Relaxed surfaces of Ca5Ga6O14 (Cmc21)

Miller indices refer to the conventional cell with roughly a = 11.4 Å, b = 11.2 Å, c = 10.5 Å. A slab's termination, or an adsorbate's site, needn't be the most stable one. Unless it was free, the lattice is the bulk crystal's, which may come from another functional.

A (110) slab (20 Ca, 24 Ga and 56 O atoms), relaxed in r2SCAN with the first 60 atoms held:
100
Lattice="8.0471 0 0 0 10.4724 0 0 0 31.2422" pbc="T T F"
O 3.943 1.612 11.081
Ca 7.679 5.145 11.382
O 2.341 9.435 11.506
Ga 5.565 2.392 11.586
O 1.854 3.883 11.592
Ga 2.169 7.628 11.611
O 5.88 9.119 11.605
O 5.393 4.199 11.69
Ca 0.055 10.382 11.814
O 3.791 6.848 12.115
O 0.735 6.949 12.507
Ga 5.124 7.96 12.781
Ca 3.508 0.383 12.993
O 1.426 1.285 13.212
Ga 1.419 3.102 13.204
O 5.746 1.522 13.261
Ca 4.3 5.118 13.539
O 7.845 3.883 13.608
O 6.187 6.758 13.711
Ga 7.858 7.628 13.923
O 4.306 8.983 14.076
O 7.75 9.435 14.094
Ga 6.655 2.724 14.342
O 2.632 3.754 14.442
O 5.343 3.747 15.134
Ca 5.881 10.354 15.151
Ca 1.167 0.383 15.289
O 3.697 1.042 15.528
Ga 3.786 2.84 15.619
O 0.284 6.848 15.556
Ga 3.791 8.077 15.624
O 7.294 1.612 15.687
O 3.881 6.278 15.715
Ca 6.411 5.619 15.953
Ca 1.697 5.118 16.092
O 2.234 8.983 16.108
O 4.946 8.99 16.801
Ga 0.923 7.96 16.9
O 7.875 4.199 17.148
O 3.272 3.747 17.166
Ga 7.767 2.392 17.319
O 1.391 1.522 17.532
O 7.78 9.119 17.634
Ca 3.278 10.354 17.704
O 6.152 6.521 18.03
O 1.832 6.758 17.982
Ga 6.159 8.338 18.038
Ca 4.07 5.619 18.249
Ga 2.454 2.724 18.461
O 6.843 1.713 18.735
O 3.786 1.612 19.127
Ca 7.522 5.145 19.428
Ga 5.409 2.392 19.631
O 1.697 3.883 19.637
O 2.185 9.435 19.552
O 5.236 4.199 19.736
Ga 2.012 7.628 19.656
O 5.724 9.119 19.65
Ca 7.946 10.382 19.86
O 3.635 6.848 20.161
O 0.362 6.728 7.538
O 4.232 6.25 7.705
Ca 6.557 5.695 7.946
O 2.374 8.99 7.901
Ga 3.816 7.925 8.038
Ca 1.973 5.213 8.079
Ga 0.985 8.002 8.662
O 7.96 4.115 8.901
O 4.968 9.022 8.879
O 3.428 3.92 9.095
Ga 0.067 2.473 9.527
O 1.609 1.585 9.571
Ca 3.16 10.358 9.638
O 7.987 9.08 9.685
O 2.153 6.92 9.818
O 6.355 6.54 9.997
Ga 6.319 8.389 9.976
Ca 4.274 5.623 10.234
Ga 2.775 2.852 10.356
O 7.003 1.711 10.682
O 0.574 6.947 20.56
Ga 4.803 8.089 20.886
Ca 3.304 0.387 21.008
O 1.223 1.304 21.245
Ga 1.259 3.153 21.267
O 5.424 1.684 21.424
O 7.638 3.844 21.557
Ca 4.417 5.122 21.604
O 5.969 6.821 21.671
Ga 7.511 7.709 21.715
O 4.15 9.156 22.147
O 7.664 9.352 22.341
O 2.609 3.786 22.363
Ga 6.593 2.766 22.58
Ga 3.762 2.689 23.204
Ca 5.605 10.449 23.163
Ca 1.021 0.459 23.296
O 5.204 3.754 23.341
O 3.345 1.014 23.537
O 7.215 1.492 23.704

A (110) slab with OH added as an adsorbate (20 Ca, 24 Ga, 1 H and 57 O atoms, net moment 1 μB), relaxed in r2SCAN with the first 53 atoms held:
102
Lattice="8.0471 0 0 0 10.4724 0 0 0 31.2422" pbc="T T F"
O 0.362 6.728 6.288
O 4.232 6.25 6.455
Ca 6.557 5.695 6.696
O 2.374 8.99 6.651
Ca 1.973 5.213 6.829
Ga 3.816 7.925 6.788
Ga 0.985 8.002 7.412
O 4.968 9.022 7.629
O 7.96 4.115 7.651
O 3.428 3.92 7.845
O 1.609 1.585 8.321
Ga 0.067 2.473 8.277
O 7.987 9.08 8.435
Ca 3.16 10.358 8.388
O 2.153 6.92 8.568
O 6.355 6.54 8.747
Ga 6.319 8.389 8.726
Ca 4.274 5.623 8.984
Ga 2.775 2.852 9.106
O 7.003 1.711 9.432
O 3.943 1.612 9.831
Ca 7.679 5.145 10.132
Ga 5.565 2.392 10.336
O 1.854 3.883 10.342
O 2.341 9.435 10.256
O 5.393 4.199 10.44
Ga 2.169 7.628 10.361
O 5.88 9.119 10.355
Ca 0.055 10.382 10.564
O 3.791 6.848 10.865
O 0.735 6.949 11.257
Ga 5.124 7.96 11.531
Ca 3.508 0.383 11.743
O 1.426 1.285 11.962
O 5.746 1.522 12.011
Ga 1.419 3.102 11.954
Ca 4.3 5.118 12.289
O 7.845 3.883 12.358
O 6.187 6.758 12.461
Ga 7.858 7.628 12.673
O 4.306 8.983 12.826
O 7.75 9.435 12.844
Ga 6.655 2.724 13.092
O 2.632 3.754 13.192
O 5.343 3.747 13.884
Ca 5.881 10.354 13.901
Ca 1.167 0.383 14.039
O 3.697 1.042 14.278
O 0.284 6.848 14.306
O 7.294 1.612 14.437
Ga 3.786 2.84 14.369
Ga 3.791 8.077 14.374
O 3.881 6.278 14.465
Ca 6.385 5.64 14.709
Ca 1.704 5.127 14.842
O 2.234 8.984 14.871
O 4.977 8.975 15.534
Ga 0.93 7.948 15.668
O 3.248 3.733 15.908
O 7.857 4.204 15.853
Ga 7.713 2.418 16.078
O 1.309 1.459 16.364
O 7.757 9.088 16.406
Ca 3.361 10.35 16.414
O 1.842 6.726 16.727
O 6.14 6.51 16.793
Ga 6.135 8.314 16.832
Ca 4.059 5.589 17.081
Ga 2.433 2.701 17.196
O 6.778 1.777 17.523
O 3.816 1.638 17.82
Ca 7.562 5.102 18.149
O 2.216 9.373 18.185
Ca 0.139 0.093 18.27
O 1.588 3.847 18.298
Ga 2.036 7.568 18.414
O 5.489 9.134 18.373
Ga 5.375 2.452 18.489
O 5.293 4.259 18.491
O 3.611 6.781 19.019
O 0.537 6.965 19.249
Ca 3.361 0.29 19.638
Ga 4.792 8.043 19.729
O 1.355 1.267 19.946
Ga 1.338 3.122 19.986
O 7.058 9.605 20.135
O 5.246 1.788 20.276
O 7.695 3.738 20.344
Ca 4.614 5.141 20.471
O 6.038 6.921 20.535
Ga 7.618 7.833 20.496
O 4.007 9.094 20.938
O 2.759 3.763 20.97
Ga 6.681 2.689 21.414
Ga 3.899 2.6 21.764
Ca 5.484 10.39 21.928
Ca 1.18 0.318 22.007
O 0.561 8.451 21.974
O 5.311 3.684 22.177
H 1.265 7.834 22.198
O 3.385 0.99 22.299
O 7.274 1.264 22.354

A (110) slab (20 Ca, 24 Ga and 56 O atoms), relaxed in r2SCAN with the first 53 atoms held:
100
Lattice="8.0471 0 0 0 10.4724 0 0 0 31.2422" pbc="T T F"
O 0.362 6.728 6.288
O 4.232 6.25 6.455
Ca 6.557 5.695 6.696
O 2.374 8.99 6.651
Ca 1.973 5.213 6.829
Ga 3.816 7.925 6.788
Ga 0.985 8.002 7.412
O 4.968 9.022 7.629
O 7.96 4.115 7.651
O 3.428 3.92 7.845
O 1.609 1.585 8.321
Ga 0.067 2.473 8.277
O 7.987 9.08 8.435
Ca 3.16 10.358 8.388
O 2.153 6.92 8.568
O 6.355 6.54 8.747
Ga 6.319 8.389 8.726
Ca 4.274 5.623 8.984
Ga 2.775 2.852 9.106
O 7.003 1.711 9.432
O 3.943 1.612 9.831
Ca 7.679 5.145 10.132
Ga 5.565 2.392 10.336
O 1.854 3.883 10.342
O 2.341 9.435 10.256
O 5.393 4.199 10.44
Ga 2.169 7.628 10.361
O 5.88 9.119 10.355
Ca 0.055 10.382 10.564
O 3.791 6.848 10.865
O 0.735 6.949 11.257
Ga 5.124 7.96 11.531
Ca 3.508 0.383 11.743
O 1.426 1.285 11.962
O 5.746 1.522 12.011
Ga 1.419 3.102 11.954
Ca 4.3 5.118 12.289
O 7.845 3.883 12.358
O 6.187 6.758 12.461
Ga 7.858 7.628 12.673
O 4.306 8.983 12.826
O 7.75 9.435 12.844
Ga 6.655 2.724 13.092
O 2.632 3.754 13.192
O 5.343 3.747 13.884
Ca 5.881 10.354 13.901
Ca 1.167 0.383 14.039
O 3.697 1.042 14.278
O 0.284 6.848 14.306
O 7.294 1.612 14.437
Ga 3.786 2.84 14.369
Ga 3.791 8.077 14.374
O 3.881 6.278 14.465
Ca 6.404 5.632 14.688
Ca 1.682 5.112 14.847
O 2.248 8.995 14.84
Ga 0.94 7.967 15.626
O 4.94 8.987 15.593
O 7.84 4.202 15.844
O 3.233 3.724 15.911
Ga 7.694 2.419 16.083
O 7.77 9.169 16.239
O 1.29 1.462 16.375
Ca 3.31 10.394 16.406
O 6.173 6.526 16.748
O 1.818 6.76 16.722
Ga 6.206 8.335 16.793
Ca 4.077 5.627 16.994
Ga 2.408 2.715 17.213
O 6.729 1.77 17.506
O 3.763 1.632 17.876
Ca 0.065 0.06 18.23
Ca 7.499 5.133 18.179
O 2.19 9.423 18.193
O 1.511 3.855 18.278
O 5.22 4.265 18.447
Ga 2.051 7.618 18.39
Ga 5.34 2.459 18.495
O 6.058 9.041 18.493
O 3.672 6.879 18.894
O 0.626 6.965 19.324
Ga 4.911 8.073 19.605
Ca 3.252 0.354 19.755
O 1.172 1.274 19.926
Ga 1.222 3.126 19.958
O 5.258 1.81 20.281
O 7.616 3.83 20.32
Ca 4.447 5.171 20.391
O 6.039 6.793 20.384
Ga 7.557 7.758 20.463
O 4.206 9.159 20.815
O 2.667 3.73 20.922
Ga 6.589 2.835 21.431
O 7.655 9.237 21.406
Ga 3.826 2.615 21.763
Ca 0.989 0.455 22.04
Ca 5.612 10.401 21.958
O 5.167 3.791 22.136
O 3.299 0.985 22.215
O 7.184 1.498 22.465
